Relaxed structures: P4/nmm LaOF(100) on Pm-3m SrTiO3(100)

2 cells of LaOF(100) on 3 of SrTiO3(100), with [010] along [010]; the film is strained by +1.0% and −3.9% in the plane and +1.9% along its normal. The learned potential PET-MAD placed the film on the substrate, for up to three pairs of terminations. DFT then relaxed up to 6 Å on each side of the interface, with the rest of the substrate held and the rest of the film rigid, and the same atoms of each slab alone.

The interface (18 F, 18 La, 63 O, 15 Sr and 15 Ti atoms), relaxed in r2SCAN+rVV10:
129
Lattice="3.902 0 0 0 11.7059 0 0 0 50.4" pbc="T T F"
O 1.948 1.948 7.132
O 1.948 5.85 7.132
O 1.948 9.752 7.132
Sr 0.004 0.002 7.34
Sr 0.004 3.904 7.34
Sr 0.004 7.806 7.34
Ti 1.952 1.952 9.032
Ti 1.952 5.854 9.032
Ti 1.952 9.756 9.032
O 3.901 1.949 9.078
O 1.95 3.9 9.077
O 3.901 5.851 9.078
O 1.95 7.802 9.077
O 3.901 9.753 9.078
O 1.95 11.704 9.077
O 1.95 1.949 11.043
O 1.95 5.851 11.043
O 1.95 9.753 11.043
Sr 0.002 0.001 11.086
Sr 0.002 3.903 11.086
Sr 0.002 7.805 11.086
O 1.951 0 12.978
O 0 1.951 12.978
Ti 1.951 1.951 12.978
O 1.951 3.902 12.978
O 0 5.853 12.978
Ti 1.951 5.853 12.978
O 1.951 7.804 12.978
O 0 9.755 12.978
Ti 1.951 9.755 12.978
Sr 0 0 14.929
O 1.951 1.951 14.929
Sr 0 3.902 14.929
O 1.951 5.853 14.929
Sr 0 7.804 14.929
O 1.951 9.755 14.929
O 1.951 0 16.88
O 0 1.951 16.88
Ti 1.951 1.951 16.88
O 1.951 3.902 16.88
O 0 5.853 16.88
Ti 1.951 5.853 16.88
O 1.951 7.804 16.88
O 0 9.755 16.88
Ti 1.951 9.755 16.88
Sr 0 0 18.831
O 1.951 1.951 18.831
Sr 0 3.902 18.831
O 1.951 5.853 18.831
Sr 0 7.804 18.831
O 1.951 9.755 18.831
O 1.954 3.884 20.728
Ti 1.938 9.783 20.738
O 1.954 0.005 20.782
O 0.003 1.943 20.813
Ti 1.946 1.99 20.809
O 0.001 5.849 20.774
Ti 1.952 5.843 20.796
O 1.954 7.798 20.809
O 0.004 9.752 20.757
Sr 3.897 0.084 22.717
O 1.953 5.707 22.712
Sr 3.899 7.78 22.654
O 1.955 9.802 22.682
O 1.953 2.02 22.797
Sr 3.9 3.928 22.79
O 1.954 7.82 24.364
Ti 1.942 9.723 24.517
O 0.002 5.766 24.637
O 1.955 11.616 24.626
Ti 1.947 6.047 24.715
O 0.004 9.759 24.658
O 0.003 1.843 24.77
Ti 1.946 2.029 24.829
O 1.953 3.857 25.012
La 3.901 11.562 26.451
O 1.952 6.144 26.56
F 1.953 9.855 26.644
O 1.952 1.432 26.675
La 0 4.623 26.878
F 1.951 3.96 28.054
O 0.001 0.283 28.734
O 0.001 6.104 28.71
La 1.952 7.442 28.722
F 0.001 8.998 28.883
La 1.951 1.681 29.065
F 0.001 3.088 29.23
O 1.952 6.281 30.824
O 1.952 0.29 30.927
La 0.001 4.946 30.881
F 1.952 9.073 30.892
La 0.001 10.683 30.867
F 1.952 3.287 31.061
O 0.002 0.27 32.969
La 1.95 1.575 32.968
F 0.001 3.249 32.972
O 0.002 6.122 32.969
La 1.95 7.428 32.968
F 0.001 9.102 32.972
O 1.95 0.356 35.038
F 1.95 3.229 35.037
La 3.901 4.903 35.038
O 1.95 6.209 35.038
F 1.95 9.082 35.037
La 3.901 10.755 35.038
O 0.002 0.27 37.104
La 1.95 1.575 37.103
F 0.001 3.249 37.106
O 0.002 6.122 37.104
La 1.95 7.428 37.103
F 0.001 9.102 37.106
La 0 4.889 39.144
La 0 10.742 39.144
O 1.951 0.354 39.18
F 1.953 3.221 39.172
O 1.951 6.207 39.18
F 1.953 9.074 39.172
O 0.001 0.209 41.248
F 0.003 3.224 41.228
O 0.001 6.062 41.248
F 0.003 9.077 41.228
La 1.951 1.54 41.331
La 1.951 7.393 41.331
F 1.952 3.236 43.232
La 3.902 4.843 43.184
F 1.952 9.089 43.232
La 3.902 10.696 43.184
O 1.95 0.209 43.291
O 1.95 6.062 43.291

The strained slab of P4/nmm LaOF(100) alone (18 F, 18 La and 18 O atoms), relaxed in r2SCAN+rVV10:
54
Lattice="3.902 0 0 0 11.7059 0 0 0 30.24" pbc="T T F"
O 1.953 0.176 6.877
F 1.953 3.219 6.937
O 1.953 6.027 6.875
F 1.953 9.073 6.934
La 0.002 4.826 7.009
La 0.002 10.681 7.009
La 1.953 1.538 8.837
La 1.953 7.391 8.835
O 0.002 0.213 8.92
F 0.002 3.212 8.946
O 0.002 6.067 8.92
F 0.002 9.064 8.945
O 1.953 0.348 10.979
F 1.953 3.222 10.985
La 0.002 4.878 11.016
O 1.953 6.202 10.979
F 1.953 9.075 10.985
La 0.002 10.73 11.016
O 0.003 0.267 13.052
La 1.951 1.572 13.051
F 0.002 3.246 13.054
O 0.003 6.12 13.052
La 1.951 7.425 13.051
F 0.002 9.099 13.054
O 1.951 0.353 15.12
F 1.952 3.226 15.12
La 0.001 4.9 15.121
O 1.951 6.206 15.12
F 1.952 9.079 15.12
La 0.001 10.752 15.121
O 0.003 0.267 17.187
La 1.951 1.572 17.186
F 0.002 3.246 17.189
O 0.003 6.12 17.187
La 1.951 7.425 17.186
F 0.002 9.099 17.189
La 0.001 4.886 19.227
La 0.001 10.739 19.227
O 1.952 0.351 19.263
F 1.954 3.218 19.255
O 1.952 6.204 19.263
F 1.954 9.071 19.255
O 0.002 0.206 21.331
F 0.004 3.221 21.31
O 0.002 6.059 21.331
F 0.004 9.074 21.31
La 1.952 1.537 21.414
La 1.952 7.39 21.414
F 1.953 3.234 23.315
La 0.001 4.84 23.267
F 1.953 9.086 23.315
La 0.001 10.693 23.267
O 1.951 0.206 23.373
O 1.951 6.059 23.373

The interface (18 F, 18 La, 63 O, 15 Sr and 15 Ti atoms), relaxed in r2SCAN+rVV10:
129
Lattice="3.902 0 0 0 11.7059 0 0 0 50.4" pbc="T T F"
O 1.989 0.034 7.014
O 0.046 1.979 7.021
O 1.989 3.936 7.014
O 0.046 5.881 7.021
O 1.989 7.838 7.014
O 0.046 9.783 7.021
Ti 1.89 1.905 7.108
Ti 1.89 5.807 7.108
Ti 1.89 9.709 7.108
Sr 3.867 3.886 8.848
Sr 3.867 7.788 8.848
Sr 3.867 11.69 8.848
O 1.97 1.957 8.949
O 1.97 5.859 8.949
O 1.97 9.761 8.949
O 1.979 0.001 10.9
Ti 1.908 1.948 10.917
O 0.022 1.952 10.899
O 1.979 3.902 10.9
Ti 1.908 5.85 10.917
O 0.022 5.854 10.899
O 1.979 7.804 10.9
O 0.022 9.755 10.899
Ti 1.908 9.752 10.917
Sr 0 0 12.838
O 1.951 1.951 12.838
Sr 0 3.902 12.838
O 1.951 5.853 12.838
Sr 0 7.804 12.838
O 1.951 9.755 12.838
O 1.951 0 14.789
O 0 1.951 14.789
Ti 1.951 1.951 14.789
O 1.951 3.902 14.789
O 0 5.853 14.789
Ti 1.951 5.853 14.789
O 1.951 7.804 14.789
O 0 9.755 14.789
Ti 1.951 9.755 14.789
Sr 0 0 16.74
O 1.951 1.951 16.74
Sr 0 3.902 16.74
O 1.951 5.853 16.74
Sr 0 7.804 16.74
O 1.951 9.755 16.74
O 1.951 0 18.691
O 0 1.951 18.691
Ti 1.951 1.951 18.691
O 1.951 3.902 18.691
O 0 5.853 18.691
Ti 1.951 5.853 18.691
O 1.951 7.804 18.691
O 0 9.755 18.691
Ti 1.951 9.755 18.691
O 1.952 1.952 20.576
Sr 3.901 3.892 20.578
Sr 3.901 7.817 20.645
Sr 3.9 11.68 20.598
O 1.951 5.942 20.667
O 1.952 9.681 20.678
Ti 1.949 1.93 22.543
O 0.001 1.958 22.463
O 1.952 3.916 22.468
O 1.952 11.703 22.507
Ti 1.951 5.833 22.63
O 0.001 5.865 22.636
O 0.003 9.74 22.658
Ti 1.944 9.733 22.694
O 1.953 7.801 22.837
Sr 3.901 3.766 24.248
Sr 3.901 0.14 24.293
O 1.952 1.998 24.406
O 1.951 5.621 24.607
Sr 3.9 7.682 24.634
O 1.953 9.986 24.648
O 0 0.196 26.794
F 0 3.423 26.76
O 0 6.329 26.876
F 0 9.036 26.901
La 1.951 5.065 26.968
La 1.951 10.63 26.998
La 0 1.634 28.764
O 1.951 0.354 28.908
F 1.951 3.323 28.884
O 1.951 6.221 28.985
La 0 7.516 28.966
F 1.951 9.167 29.006
O 0 0.492 30.963
F 0 3.328 30.968
La 1.951 4.964 31.026
O 0 6.29 31.02
F 0 9.201 31.007
La 1.951 10.888 31.008
O 1.952 0.386 33.06
La 3.9 1.692 33.059
F 1.951 3.365 33.063
O 1.952 6.239 33.06
La 3.9 7.545 33.059
F 1.951 9.218 33.063
O 3.9 0.473 35.129
F 3.901 3.345 35.128
La 1.95 5.019 35.129
O 3.9 6.326 35.129
F 3.901 9.198 35.128
La 1.95 10.872 35.129
O 1.952 0.386 37.195
La 3.9 1.692 37.194
F 1.951 3.365 37.197
O 1.952 6.239 37.195
La 3.9 7.545 37.194
F 1.951 9.218 37.197
La 1.95 5.006 39.235
La 1.95 10.859 39.235
O 3.901 0.47 39.271
F 0.001 3.338 39.263
O 3.901 6.323 39.271
F 0.001 9.191 39.263
O 1.951 0.326 41.339
F 1.953 3.341 41.319
O 1.951 6.179 41.339
F 1.953 9.194 41.319
La 3.901 1.656 41.422
La 3.901 7.509 41.422
F 0 3.353 43.323
La 1.95 4.96 43.275
F 0 9.206 43.323
La 1.95 10.812 43.275
O 3.9 0.326 43.382
O 3.9 6.179 43.382
